Relaxed point defects in Bi2OS2 (P4/nmm)

Each is one defect in a periodic cell, named by the atoms that it adds and removes. Nearby atoms may have rearranged, and its site needn't be the most stable one. Unless it was free, the lattice is the bulk crystal's, which may come from another functional.

One interstitial Ni atom (Bi32NiO16S32, charge +4), loosely relaxed in HSE06:
81
Lattice="7.896 7.896 0 -7.896 7.896 0 0 0 13.9119" pbc="T T T"
O -0.969 0.992 0.027
O -2.954 2.958 0.007
O -4.934 4.941 0.021
O -0.969 4.925 0.027
O -6.901 6.927 0.016
O -2.963 6.922 0.02
O 0.995 6.885 0.016
O 4.932 6.891 0.02
O -1 8.881 0.033
O 2.962 8.872 0.021
Ni -4.925 10.855 0.033
O 0.982 10.854 0.014
O -1 12.828 0.033
O 1.099 2.959 0.088
O 2.969 4.829 0.1
O -4.927 8.984 0.1
O -3.05 10.854 0.099
Bi -2.977 4.91 1.291
Bi 0.962 4.961 1.301
Bi 4.965 4.964 1.308
Bi -2.931 8.848 1.307
Bi -6.934 8.852 1.301
Bi 1.007 8.902 1.295
Bi 4.918 8.903 1.291
Bi 1.007 12.806 1.295
S -1.027 2.958 2.61
S 2.94 2.958 2.643
S -4.941 6.867 2.617
S -0.989 6.901 2.618
S 2.955 6.945 2.617
S 6.907 6.911 2.619
S -0.948 10.854 2.617
S 2.954 10.854 2.598
Bi -1.018 2.957 5.095
Bi -4.925 6.878 5.107
Bi -0.997 6.912 5.097
Bi 2.971 6.933 5.106
Bi 6.899 6.9 5.099
Bi -4.918 10.854 5.104
Bi -0.945 10.854 5.105
Bi 2.967 10.854 5.106
S 0.98 0.996 5.455
S -2.96 4.937 5.475
S 0.979 4.919 5.455
S -2.971 8.91 5.473
S 0.994 8.865 5.471
S 4.936 8.875 5.475
S -2.971 12.798 5.473
S 0.994 12.843 5.472
S -0.942 2.958 8.421
S -4.874 6.912 8.441
S 3.023 6.9 8.441
S -0.912 10.854 8.44
S -0.939 6.923 8.468
S -4.91 10.853 8.533
S 3.019 10.853 8.46
S -0.939 14.784 8.469
Bi 0.928 0.955 8.651
Bi 0.928 4.96 8.651
Bi 4.984 4.995 8.675
Bi -2.913 8.817 8.675
Bi -3.01 4.925 8.844
Bi 1.009 8.901 8.846
Bi 4.887 8.886 8.844
Bi 1.01 12.806 8.846
S 1.038 1.04 11.184
S 1.039 4.876 11.184
S -2.963 8.899 11.212
S -2.963 12.809 11.212
S -2.961 4.929 11.343
S 0.996 8.886 11.345
S 4.936 8.883 11.343
Bi -4.908 10.853 11.33
S 0.996 12.822 11.345
Bi -1.021 2.958 12.711
Bi -4.933 6.862 12.706
Bi 2.963 6.949 12.705
Bi -0.961 10.855 12.717
Bi 2.954 10.854 12.658
Bi -0.986 6.907 12.759
Bi -0.986 14.802 12.759

One interstitial Ni atom (Bi32NiO16S32, charge +3, atomic moments summing to 0.9 μB), loosely relaxed in HSE06:
81
Lattice="7.896 7.896 0 -7.896 7.896 0 0 0 13.9119" pbc="T T T"
O -0.983 0.987 0.024
O -0.983 4.929 0.024
O -6.915 6.921 0.018
O -2.975 6.921 0.019
O 0.98 6.891 0.018
O 4.921 6.892 0.02
O -1.012 8.883 0.026
O 2.951 8.874 0.013
O 0.972 10.854 0.007
O 4.93 10.854 0.005
O -1.011 12.825 0.026
O 2.951 12.834 0.013
O 1.084 2.958 0.104
Ni 2.951 2.958 0.07
O 2.951 4.826 0.113
O -4.945 8.986 0.112
O -3.074 10.854 0.107
Bi 0.936 0.94 1.316
Bi -2.99 4.91 1.293
Bi 0.936 4.976 1.317
Bi 4.968 4.976 1.317
Bi -2.928 8.836 1.318
Bi 0.999 8.901 1.296
Bi 4.906 8.902 1.293
Bi 0.999 12.805 1.295
S -1.044 2.958 2.605
S 2.945 2.958 2.616
S -4.953 6.867 2.607
S -1.003 6.903 2.611
S 2.943 6.945 2.607
S 6.893 6.908 2.611
S -0.962 10.854 2.606
S 2.944 10.854 2.591
Bi -1.033 2.957 5.108
Bi 2.946 2.957 5.095
Bi -4.951 6.881 5.109
Bi -1.001 6.907 5.105
Bi 2.945 6.932 5.109
Bi 6.894 6.907 5.104
Bi -0.969 10.853 5.108
Bi 2.945 10.853 5.112
S 4.897 4.921 5.448
S -2.999 8.891 5.449
S 0.962 0.991 5.455
S -2.991 4.933 5.468
S 0.962 4.926 5.454
S 0.959 8.877 5.47
S 4.905 8.879 5.469
S 0.959 12.831 5.47
S -1.001 2.959 8.43
S -4.943 6.901 8.44
S 2.953 6.911 8.44
S -0.987 10.855 8.429
S -0.997 6.908 8.462
S 6.899 6.904 8.462
S 2.953 10.855 8.461
S 2.943 2.958 8.607
Bi 0.91 0.932 8.665
Bi 0.911 4.985 8.665
Bi 4.985 4.988 8.667
Bi -2.911 8.824 8.666
Bi -3.001 4.911 8.839
Bi 1 8.903 8.838
Bi 4.894 8.902 8.838
Bi 1.001 12.805 8.839
S 1.008 1.01 11.2
S 1.008 4.906 11.2
S 4.907 4.905 11.203
S -2.99 8.907 11.202
Bi 2.955 2.958 11.324
S -2.972 4.925 11.344
S 0.989 8.885 11.344
S 4.924 8.886 11.344
S 0.989 12.822 11.345
Bi -1.037 2.958 12.705
Bi -4.95 6.863 12.705
Bi 2.946 6.948 12.706
Bi -0.964 10.854 12.71
Bi 2.947 10.854 12.655
Bi -1 6.906 12.754
Bi 6.896 6.906 12.754

One interstitial Ni atom (Bi32NiO16S32, charge +2), relaxed in HSE06:
81
Lattice="7.896 7.896 0 -7.896 7.896 0 0 0 13.9119" pbc="T T T"
O -0.981 0.989 0.027
O -0.981 4.927 0.027
O -6.913 6.922 0.02
O -2.978 6.923 0.021
O 0.983 6.89 0.02
O 4.918 6.889 0.021
O -1.013 8.887 0.027
O 2.951 8.872 0.014
O 0.971 10.854 0.007
O 4.932 10.854 0.007
O -1.013 12.821 0.028
O 2.951 12.835 0.014
O 1.075 2.958 0.093
O 2.95 4.834 0.098
O -4.946 8.978 0.098
O -3.068 10.854 0.091
Bi 0.957 0.963 1.317
Bi -2.985 4.917 1.285
Bi 0.957 4.952 1.317
Bi 4.946 4.953 1.314
Bi -2.951 8.858 1.314
Bi 0.993 8.894 1.286
Bi 4.911 8.894 1.285
Bi 0.993 12.812 1.286
S -1.04 2.958 2.608
S -4.952 6.871 2.61
S -1.003 6.905 2.604
S 2.944 6.941 2.61
S 6.893 6.908 2.604
S -0.967 10.854 2.609
S 2.943 10.854 2.596
S 2.941 2.958 2.702
Bi -1.024 2.958 5.107
Bi -4.95 6.888 5.109
Bi -1.002 6.907 5.098
Bi 2.946 6.925 5.109
Bi 6.894 6.905 5.099
Bi -0.98 10.854 5.108
Bi 2.948 10.855 5.109
Bi 2.943 2.958 5.174
S 0.953 0.979 5.453
S -2.991 4.93 5.467
S 0.953 4.938 5.453
S 4.91 4.936 5.462
S -2.986 8.878 5.462
S 0.961 8.881 5.466
S 4.905 8.883 5.467
S 0.961 12.828 5.466
S -1.008 2.958 8.443
S -4.953 6.9 8.445
S -1.001 6.903 8.436
S 2.943 6.912 8.445
S 6.894 6.909 8.436
S -0.999 10.854 8.438
S 2.949 2.958 8.521
S 2.944 10.854 8.476
Bi 0.925 0.932 8.681
Bi 0.925 4.984 8.682
Bi 4.982 4.981 8.675
Bi -2.914 8.831 8.674
Bi -2.986 4.918 8.84
Bi 0.997 8.892 8.84
Bi 4.91 8.893 8.84
Bi 0.997 12.816 8.84
S 0.991 0.993 11.209
S 0.991 4.924 11.209
S 4.92 4.921 11.205
S -2.976 8.891 11.205
S -2.967 4.926 11.339
S 0.99 8.883 11.338
S 4.929 8.885 11.339
Bi -4.936 10.854 11.327
S 0.99 12.825 11.338
Bi -1.013 2.958 12.713
Bi -4.95 6.889 12.712
Bi -1 6.904 12.746
Bi 2.945 6.923 12.712
Bi 6.897 6.907 12.746
Bi -0.986 10.854 12.717
Bi 2.949 10.854 12.669
Ni 2.95 2.958 13.905

One interstitial Ni atom (Bi32NiO16S32, charge +1, atomic moments summing to 0.9 μB), relaxed in HSE06:
81
Lattice="7.896 7.896 0 -7.896 7.896 0 0 0 13.9119" pbc="T T T"
O 2.956 4.916 0.006
O -4.941 4.954 0.004
O -4.945 8.885 0
O -0.978 8.884 0
Bi 0.873 0.989 1.062
Bi -2.942 4.915 1.213
Bi 0.965 4.945 1.217
Bi 4.955 4.957 1.212
Bi -2.947 8.886 1.224
Bi 4.904 8.885 1.225
Bi 0.967 12.822 1.217
Bi 0.981 8.884 1.251
S -1.004 2.96 2.577
S -0.966 6.921 2.602
S 2.961 6.906 2.59
S 6.897 6.914 2.583
S -0.966 10.846 2.602
S 2.961 10.861 2.59
S -4.901 6.943 2.738
S -4.916 10.79 2.748
Ni -5.858 8.85 3.521
Bi -0.959 2.966 5.074
Bi -0.915 6.918 5.097
Bi 2.998 6.926 5.081
Bi 2.997 10.842 5.081
Bi -0.917 10.853 5.098
Bi -0.956 14.807 5.08
Bi -4.79 6.836 5.285
Bi -4.797 10.929 5.282
S 4.942 8.886 5.446
S 0.927 1.004 5.481
S -2.936 4.931 5.503
S 1.011 4.924 5.464
S 1.01 8.886 5.466
S -2.934 12.842 5.496
S 1.011 12.849 5.465
S -2.893 8.886 5.555
S -0.941 2.957 8.468
S -4.884 6.912 8.511
S -0.943 6.908 8.469
S 3.001 6.907 8.465
S -4.885 10.859 8.513
S -0.943 10.862 8.469
S 3.001 10.863 8.466
S -0.94 14.813 8.467
Bi -2.946 4.927 8.825
Bi 0.986 4.946 8.817
Bi -2.932 8.885 8.834
Bi 0.996 8.885 8.82
Bi 4.932 8.885 8.799
Bi -2.947 12.843 8.824
Bi 0.986 12.824 8.817
Bi 0.979 0.99 8.859
S 0.965 0.988 11.327
S -2.956 4.939 11.32
S 0.983 4.942 11.311
S -2.937 8.884 11.329
S 0.994 8.884 11.321
S 4.927 8.883 11.296
S -2.955 12.83 11.319
S 0.982 12.828 11.311
Bi -1.032 2.991 12.591
Bi -0.999 6.925 12.646
Bi 6.865 6.881 12.592
Bi -0.998 10.842 12.645
Bi 2.965 2.966 12.663
Bi -4.931 6.907 12.664
Bi 2.936 6.902 12.658
Bi 2.936 10.865 12.658
O 6.84 8.884 13.83
O -2.97 2.984 13.893
O 0.963 2.974 13.865
O -0.997 4.939 13.903
O -2.962 6.916 13.904
O 0.982 6.898 13.907
O 4.926 6.886 13.895
O 2.957 8.884 13.899
O -2.962 10.852 13.904
O 0.982 10.869 13.906
O -0.999 12.829 13.904
O 0.963 14.795 13.867

One interstitial Ni atom (Bi32NiO16S32), relaxed in HSE06:
81
Lattice="7.896 7.896 0 -7.896 7.896 0 0 0 13.9119" pbc="T T T"
O 2.957 4.921 0.007
O -4.94 4.951 0.007
O -4.944 8.884 0.005
O -0.979 8.884 0.002
Bi 0.902 0.987 1.172
Bi -2.941 4.925 1.225
Bi 0.973 4.933 1.231
Bi -2.962 8.884 1.239
Bi 0.979 8.884 1.248
Bi 4.917 8.884 1.231
Bi -2.941 12.843 1.225
Bi 0.973 12.835 1.231
S -1.001 2.961 2.573
S -0.977 6.919 2.605
S 2.965 6.9 2.598
S 6.896 6.911 2.573
S -0.977 10.848 2.604
S 2.964 10.868 2.598
S -4.921 6.983 2.658
S -4.92 10.785 2.658
Ni -5.709 8.884 3.699
Bi -0.966 2.972 5.082
Bi -0.939 6.902 5.109
Bi 3.005 6.9 5.094
Bi -0.939 10.865 5.11
Bi 3.005 10.867 5.094
Bi -0.966 14.796 5.082
Bi -4.863 6.906 5.195
Bi -4.863 10.861 5.194
S 0.998 4.924 5.434
S 1.024 8.884 5.45
S 4.937 8.884 5.436
S 0.997 12.843 5.434
S 0.912 0.988 5.454
S -2.908 4.92 5.46
S -2.907 12.848 5.461
S -2.885 8.884 5.555
S -0.956 2.957 8.462
S -4.896 6.917 8.51
S -0.949 6.905 8.477
S 2.989 6.907 8.467
S -4.896 10.851 8.51
S -0.949 10.863 8.477
S 2.989 10.861 8.467
S -0.956 14.811 8.462
Bi 0.988 0.988 8.838
Bi -2.949 4.933 8.807
Bi 0.991 4.936 8.811
Bi -2.94 8.884 8.825
Bi 0.997 8.884 8.812
Bi 4.935 8.884 8.799
Bi -2.949 12.835 8.807
Bi 0.991 12.832 8.812
S 0.971 0.988 11.315
S -2.954 4.936 11.304
S 0.986 4.938 11.302
S -2.939 8.884 11.325
S 0.997 8.884 11.307
S 4.933 8.884 11.293
S -2.953 12.832 11.304
S 0.986 12.83 11.302
Bi -1.018 2.977 12.632
Bi 6.877 6.895 12.632
Bi 2.959 2.96 12.679
Bi -4.937 6.912 12.679
Bi -0.996 6.921 12.661
Bi 2.943 6.902 12.67
Bi -0.995 10.847 12.66
Bi 2.943 10.866 12.669
O -2.971 2.981 13.899
O 0.969 2.973 13.887
O -0.996 4.939 13.907
O -2.96 6.912 13.901
O 0.985 6.902 13.908
O 4.925 6.891 13.899
O 2.959 8.884 13.904
O 6.849 8.884 13.859
O -2.96 10.855 13.901
O 0.985 10.866 13.908
O -0.996 12.828 13.907
O 0.969 14.795 13.887
